Relaxed structures from a DFT study of SiFN(CH3)2 adsorbed on Si-terminated NbSi2(10-12)

They can include metastable forms and reference structures, such as a clean host or a free molecule. Learned potentials proposed many of the starting structures, and made any amorphous part.

A slab (C2FH6NNb27Si61), relaxed in rev-vdW-DF2 with the first 45 atoms held:
98
Lattice="14.3393 0 0 -4.658 10.7008 0 0 0 25" pbc="T T F"
Si 10.837 1.617 6
Si 6.56 2.243 6.037
Si -0.275 5.184 6
Si 9.787 5.81 6.037
Si 2.952 8.751 6
Si -1.325 9.377 6.037
Si 13.782 0.504 6.487
Si 2.67 4.071 6.487
Si 5.897 7.638 6.487
Nb 8.364 0.541 6.881
Si 4.105 1.081 6.863
Nb 11.592 4.108 6.881
Si 7.332 4.648 6.863
Nb 0.479 7.674 6.881
Si 10.559 8.215 6.863
Nb 0.284 2.986 7.313
Nb 3.511 6.553 7.313
Nb 6.738 10.12 7.313
Nb 1.702 0.082 7.744
Nb 4.929 3.648 7.744
Nb 8.156 7.215 7.744
Si 9.119 3.031 7.763
Si -1.993 6.598 7.763
Si 1.234 10.165 7.763
Si 12.238 1.901 8.138
Si 1.126 5.468 8.138
Si 4.353 9.035 8.138
Si 6.803 2.023 8.588
Si 2.526 2.649 8.626
Si 10.03 5.59 8.588
Si 5.753 6.216 8.626
Si -1.082 9.157 8.588
Si 8.981 9.783 8.626
Si 9.748 0.911 9.076
Si -1.364 4.478 9.076
Si 1.863 8.045 9.076
Nb 4.331 0.947 9.47
Si 0.071 1.487 9.451
Nb 7.558 4.514 9.47
Si 3.298 5.054 9.451
Nb 10.785 8.081 9.47
Si 6.525 8.621 9.451
Nb 10.589 3.393 9.901
Nb -0.523 6.96 9.901
Nb 2.704 10.526 9.901
Nb 12.01 0.494 10.306
Si 5.08 3.423 10.32
Nb 0.893 4.057 10.306
Si 8.315 7.01 10.34
Nb 4.113 7.626 10.295
Si -2.792 10.56 10.324
Si 8.226 2.297 10.705
Si 11.467 5.849 10.691
Si 0.339 9.436 10.709
Si 12.832 3.062 11.176
Si 1.722 6.63 11.181
Si 9.188 9.553 11.194
Si 4.95 10.196 11.167
Si 2.722 2.427 11.269
Si 5.927 6.006 11.28
Si 5.706 1.318 11.709
Si 8.957 4.871 11.69
Si -2.143 8.436 11.698
Nb 0.291 1.375 12.043
Nb 3.533 4.941 12.038
Nb 6.761 8.527 12.087
Si 10.451 1.901 12.227
Si -0.644 5.459 12.213
Si 2.568 9.047 12.206
Nb 3.364 0.195 12.415
Nb 6.585 3.755 12.399
Nb 9.838 7.343 12.418
Si 12.248 0.292 12.912
Nb 7.964 0.885 12.859
Si 1.145 3.79 12.948
Nb 11.189 4.46 12.86
Si 4.32 7.376 12.908
Nb 0.088 8.019 12.87
Si -3.66 9.778 13.14
Si 4.222 2.628 13.213
Si 7.466 6.155 13.274
Si 12.821 2.641 13.588
Si 8.906 3.294 13.6
Si 1.696 6.159 13.579
Si -2.163 6.849 13.602
Si 4.935 9.757 13.576
Si 1.033 10.428 13.608
Si 8.224 8.334 14.241
N 7.613 6.748 15.127
H 5.589 7.383 15.303
H 9.576 6.003 15.459
F 8.355 9.287 15.566
C 6.34 6.836 15.886
C 8.616 6.066 15.985
H 5.962 5.822 16.094
H 8.273 5.047 16.226
H 6.518 7.365 16.834
H 8.74 6.641 16.915

A slab (C2FH6NNb27Si61), relaxed in rev-vdW-DF2 with the first 45 atoms held:
98
Lattice="14.3393 0 0 -4.658 10.7008 0 0 0 25" pbc="T T F"
Si 10.837 1.617 6
Si 6.56 2.243 6.037
Si -0.275 5.184 6
Si 9.787 5.81 6.037
Si 2.952 8.751 6
Si -1.325 9.377 6.037
Si 13.782 0.504 6.487
Si 2.67 4.071 6.487
Si 5.897 7.638 6.487
Nb 8.364 0.541 6.881
Si 4.105 1.081 6.863
Nb 11.592 4.108 6.881
Si 7.332 4.648 6.863
Nb 0.479 7.674 6.881
Si 10.559 8.215 6.863
Nb 0.284 2.986 7.313
Nb 3.511 6.553 7.313
Nb 6.738 10.12 7.313
Nb 1.702 0.082 7.744
Nb 4.929 3.648 7.744
Nb 8.156 7.215 7.744
Si 9.119 3.031 7.763
Si -1.993 6.598 7.763
Si 1.234 10.165 7.763
Si 12.238 1.901 8.138
Si 1.126 5.468 8.138
Si 4.353 9.035 8.138
Si 6.803 2.023 8.588
Si 2.526 2.649 8.626
Si 10.03 5.59 8.588
Si 5.753 6.216 8.626
Si -1.082 9.157 8.588
Si 8.981 9.783 8.626
Si 9.748 0.911 9.076
Si -1.364 4.478 9.076
Si 1.863 8.045 9.076
Nb 4.331 0.947 9.47
Si 0.071 1.487 9.451
Nb 7.558 4.514 9.47
Si 3.298 5.054 9.451
Nb 10.785 8.081 9.47
Si 6.525 8.621 9.451
Nb 10.589 3.393 9.901
Nb -0.523 6.96 9.901
Nb 2.704 10.526 9.901
Nb 11.999 0.494 10.306
Si 5.091 3.437 10.31
Nb 0.902 4.056 10.306
Si 8.311 6.988 10.317
Nb 4.123 7.614 10.295
Si -2.786 10.56 10.336
Si 8.221 2.301 10.703
Si 11.446 5.871 10.704
Si 0.318 9.434 10.713
Si 12.832 3.071 11.177
Si 5.952 5.997 11.246
Si 1.719 6.629 11.173
Si 9.159 9.544 11.202
Si 4.956 10.193 11.168
Si 2.725 2.413 11.324
Si 5.671 1.322 11.742
Si 8.948 4.895 11.703
Si -2.188 8.467 11.724
Nb 0.29 1.378 12.024
Nb 3.534 4.966 12.026
Nb 6.761 8.509 12.04
Si 10.465 1.893 12.205
Si -0.668 5.455 12.195
Si 2.619 9.011 12.195
Nb 6.61 3.772 12.376
Nb 9.81 7.33 12.398
Nb 3.287 0.187 12.529
Nb 7.972 0.887 12.844
Nb 0.084 8.005 12.845
Si 12.273 0.218 12.945
Si 1.11 3.807 12.931
Nb 11.193 4.45 12.858
Si 4.394 7.349 12.938
Si 7.431 6.201 13.197
Si -3.807 9.764 13.172
Si 4.307 2.793 13.258
Si 12.773 2.574 13.575
Si 8.921 3.283 13.589
Si 1.707 6.174 13.575
Si -2.179 6.838 13.594
Si 4.938 9.746 13.56
Si 1.051 10.37 13.591
Si 4.603 1.23 14.953
H 1.954 2.287 15.138
N 3.019 0.444 15.165
H 0.969 0.861 15.545
H -0.83 9.231 15.636
C 1.956 1.333 15.683
H -2.597 9.361 15.808
C -1.644 9.895 15.958
F 5.154 1.651 16.42
H 2.11 1.53 16.758
H -1.529 10.119 17.032

A slab (C2FH6NNb27Si61), relaxed in rev-vdW-DF2 with the first 45 atoms held:
98
Lattice="14.3393 0 0 -4.658 10.7008 0 0 0 25" pbc="T T F"
Si 10.837 1.617 6
Si 6.56 2.243 6.037
Si -0.275 5.184 6
Si 9.787 5.81 6.037
Si 2.952 8.751 6
Si -1.325 9.377 6.037
Si 13.782 0.504 6.487
Si 2.67 4.071 6.487
Si 5.897 7.638 6.487
Nb 8.364 0.541 6.881
Si 4.105 1.081 6.863
Nb 11.592 4.108 6.881
Si 7.332 4.648 6.863
Nb 0.479 7.674 6.881
Si 10.559 8.215 6.863
Nb 0.284 2.986 7.313
Nb 3.511 6.553 7.313
Nb 6.738 10.12 7.313
Nb 1.702 0.082 7.744
Nb 4.929 3.648 7.744
Nb 8.156 7.215 7.744
Si 9.119 3.031 7.763
Si -1.993 6.598 7.763
Si 1.234 10.165 7.763
Si 12.238 1.901 8.138
Si 1.126 5.468 8.138
Si 4.353 9.035 8.138
Si 6.803 2.023 8.588
Si 2.526 2.649 8.626
Si 10.03 5.59 8.588
Si 5.753 6.216 8.626
Si -1.082 9.157 8.588
Si 8.981 9.783 8.626
Si 9.748 0.911 9.076
Si -1.364 4.478 9.076
Si 1.863 8.045 9.076
Nb 4.331 0.947 9.47
Si 0.071 1.487 9.451
Nb 7.558 4.514 9.47
Si 3.298 5.054 9.451
Nb 10.785 8.081 9.47
Si 6.525 8.621 9.451
Nb 10.589 3.393 9.901
Nb -0.523 6.96 9.901
Nb 2.704 10.526 9.901
Nb 12.003 0.491 10.306
Si 5.085 3.428 10.329
Nb 0.901 4.055 10.304
Si 8.306 6.993 10.331
Nb 4.119 7.629 10.309
Si -2.794 10.556 10.322
Si 8.217 2.302 10.716
Si 11.443 5.865 10.723
Si 0.336 9.436 10.706
Si 12.854 3.039 11.151
Si 1.723 6.633 11.185
Si 9.175 9.565 11.234
Si 4.945 10.199 11.181
Si 2.737 2.43 11.252
Si 5.952 6.002 11.252
Si 5.706 1.334 11.721
Si 8.944 4.894 11.65
Si -2.185 8.463 11.711
Nb 0.321 1.378 12.034
Nb 3.534 4.95 12.041
Nb 6.758 8.516 12.03
Si 10.48 1.863 12.222
Si -0.65 5.456 12.214
Si 2.577 9.037 12.223
Nb 3.355 0.201 12.415
Nb 6.59 3.789 12.433
Nb 9.786 7.331 12.475
Nb 11.191 4.425 12.845
Si 12.298 0.193 12.946
Nb 7.968 0.878 12.873
Si 1.152 3.813 12.938
Si 4.374 7.357 12.946
Nb 0.086 8.032 12.855
Si 4.189 2.644 13.217
Si 7.462 6.22 13.218
Si -3.703 9.79 13.189
Si 12.854 2.611 13.543
Si 8.915 3.272 13.541
Si 1.703 6.186 13.589
Si 4.919 9.726 13.577
Si 1.035 10.422 13.607
Si -2.153 6.857 13.683
Si 10.088 5.886 14.699
N -2.727 6.69 15.538
H -1.675 4.858 15.769
H -3.633 8.595 15.754
F 9.192 5.649 16.047
C -1.85 5.787 16.328
C -2.955 7.935 16.309
H -0.885 6.284 16.518
H -1.997 8.455 16.471
H -2.336 5.55 17.288
H 10.934 7.683 17.281

A slab (C2FH6NNb27Si61), relaxed in rev-vdW-DF2 with the first 45 atoms held:
98
Lattice="14.3393 0 0 -4.658 10.7008 0 0 0 25" pbc="T T F"
Si 10.837 1.617 6
Si 6.56 2.243 6.037
Si -0.275 5.184 6
Si 9.787 5.81 6.037
Si 2.952 8.751 6
Si -1.325 9.377 6.037
Si 13.782 0.504 6.487
Si 2.67 4.071 6.487
Si 5.897 7.638 6.487
Nb 8.364 0.541 6.881
Si 4.105 1.081 6.863
Nb 11.592 4.108 6.881
Si 7.332 4.648 6.863
Nb 0.479 7.674 6.881
Si 10.559 8.215 6.863
Nb 0.284 2.986 7.313
Nb 3.511 6.553 7.313
Nb 6.738 10.12 7.313
Nb 1.702 0.082 7.744
Nb 4.929 3.648 7.744
Nb 8.156 7.215 7.744
Si 9.119 3.031 7.763
Si -1.993 6.598 7.763
Si 1.234 10.165 7.763
Si 12.238 1.901 8.138
Si 1.126 5.468 8.138
Si 4.353 9.035 8.138
Si 6.803 2.023 8.588
Si 2.526 2.649 8.626
Si 10.03 5.59 8.588
Si 5.753 6.216 8.626
Si -1.082 9.157 8.588
Si 8.981 9.783 8.626
Si 9.748 0.911 9.076
Si -1.364 4.478 9.076
Si 1.863 8.045 9.076
Nb 4.331 0.947 9.47
Si 0.071 1.487 9.451
Nb 7.558 4.514 9.47
Si 3.298 5.054 9.451
Nb 10.785 8.081 9.47
Si 6.525 8.621 9.451
Nb 10.589 3.393 9.901
Nb -0.523 6.96 9.901
Nb 2.704 10.526 9.901
Nb 12.007 0.494 10.303
Si 5.088 3.431 10.317
Nb 0.892 4.064 10.311
Si 8.312 6.993 10.319
Nb 4.119 7.625 10.317
Si -2.812 10.557 10.32
Si 8.222 2.316 10.701
Si 11.439 5.875 10.703
Si 0.329 9.42 10.765
Si 2.728 2.429 11.221
Si 12.838 3.061 11.177
Si 5.957 6 11.249
Si 1.718 6.647 11.189
Si 9.182 9.568 11.244
Si 4.957 10.194 11.163
Si 5.704 1.338 11.708
Si 8.926 4.901 11.71
Si -2.167 8.478 11.693
Nb 0.306 1.375 12.03
Nb 3.541 4.957 12.036
Nb 6.768 8.516 12.036
Si 10.474 1.893 12.203
Si -0.614 5.424 12.19
Si 2.584 9.015 12.209
Nb 6.582 3.774 12.411
Nb 9.811 7.349 12.41
Nb 3.338 0.218 12.462
Nb 8.001 0.912 12.835
Nb 11.186 4.426 12.846
Si 12.276 0.215 12.941
Si 1.199 3.731 12.952
Si 4.404 7.373 12.96
Nb 0.064 8.003 12.996
Si 4.166 2.677 13.191
Si 7.408 6.207 13.219
Si -3.684 9.772 13.234
Si -2.227 6.761 13.46
Si 12.78 2.571 13.573
Si 8.922 3.296 13.594
Si 1.708 6.115 13.561
Si 4.965 9.768 13.559
Si 1.173 10.495 13.584
Si -0.809 10.228 14.86
N -0.316 8.574 15.404
H 1.785 8.916 15.649
H -2.367 8.068 15.77
C -1.375 7.919 16.22
C 0.941 8.482 16.198
F 3.58 0.32 16.254
H -1.179 6.838 16.294
H 1.159 7.42 16.39
H -1.386 8.35 17.236
H 0.83 9.007 17.163

A slab (C2FH6NNb27Si61), relaxed in rev-vdW-DF2 with the first 45 atoms held:
98
Lattice="14.3393 0 0 -4.658 10.7008 0 0 0 25" pbc="T T F"
Si 10.837 1.617 6
Si 6.56 2.243 6.037
Si -0.275 5.184 6
Si 9.787 5.81 6.037
Si 2.952 8.751 6
Si -1.325 9.377 6.037
Si 13.782 0.504 6.487
Si 2.67 4.071 6.487
Si 5.897 7.638 6.487
Nb 8.364 0.541 6.881
Si 4.105 1.081 6.863
Nb 11.592 4.108 6.881
Si 7.332 4.648 6.863
Nb 0.479 7.674 6.881
Si 10.559 8.215 6.863
Nb 0.284 2.986 7.313
Nb 3.511 6.553 7.313
Nb 6.738 10.12 7.313
Nb 1.702 0.082 7.744
Nb 4.929 3.648 7.744
Nb 8.156 7.215 7.744
Si 9.119 3.031 7.763
Si -1.993 6.598 7.763
Si 1.234 10.165 7.763
Si 12.238 1.901 8.138
Si 1.126 5.468 8.138
Si 4.353 9.035 8.138
Si 6.803 2.023 8.588
Si 2.526 2.649 8.626
Si 10.03 5.59 8.588
Si 5.753 6.216 8.626
Si -1.082 9.157 8.588
Si 8.981 9.783 8.626
Si 9.748 0.911 9.076
Si -1.364 4.478 9.076
Si 1.863 8.045 9.076
Nb 4.331 0.947 9.47
Si 0.071 1.487 9.451
Nb 7.558 4.514 9.47
Si 3.298 5.054 9.451
Nb 10.785 8.081 9.47
Si 6.525 8.621 9.451
Nb 10.589 3.393 9.901
Nb -0.523 6.96 9.901
Nb 2.704 10.526 9.901
Nb 12.007 0.496 10.303
Si 5.092 3.431 10.32
Nb 0.897 4.055 10.303
Si 8.287 6.987 10.315
Nb 4.118 7.63 10.305
Si -2.791 10.564 10.321
Si 8.217 2.306 10.708
Si 11.453 5.847 10.697
Si 0.336 9.441 10.706
Si 2.729 2.433 11.247
Si 12.833 3.064 11.169
Si 5.946 5.996 11.249
Si 1.728 6.634 11.172
Si 4.945 10.21 11.182
Si 9.144 9.556 11.281
Si 5.714 1.341 11.707
Si 8.931 4.886 11.701
Si -2.173 8.445 11.746
Nb 0.304 1.397 12.027
Nb 3.536 4.945 12.036
Nb 6.741 8.518 12.032
Si 10.448 1.897 12.203
Si -0.621 5.449 12.192
Si 2.584 9.034 12.203
Nb 3.374 0.209 12.386
Nb 6.59 3.777 12.416
Nb 9.818 7.31 12.401
Si 12.238 0.248 12.923
Nb 7.963 0.893 12.864
Si 1.171 3.79 12.946
Nb 11.189 4.456 12.865
Si 4.37 7.361 12.944
Nb 0.098 8.024 12.857
Si 4.188 2.635 13.215
Si 7.431 6.212 13.212
Si -3.649 9.874 13.229
Si 12.851 2.646 13.569
Si 8.928 3.295 13.606
Si 1.708 6.166 13.566
Si -2.113 6.814 13.635
Si 4.899 9.723 13.577
Si 1.044 10.427 13.586
Si 10.28 7.665 14.825
N -3.754 9.475 15.191
H 8.471 9.722 15.327
H -1.653 9.422 15.505
H 14.088 0.467 15.771
C 9.382 10.07 15.837
H 2.218 0.277 15.918
C -2.543 9.882 15.951
F 10.105 7.071 16.324
H 9.347 9.762 16.893
H -2.642 9.551 16.997
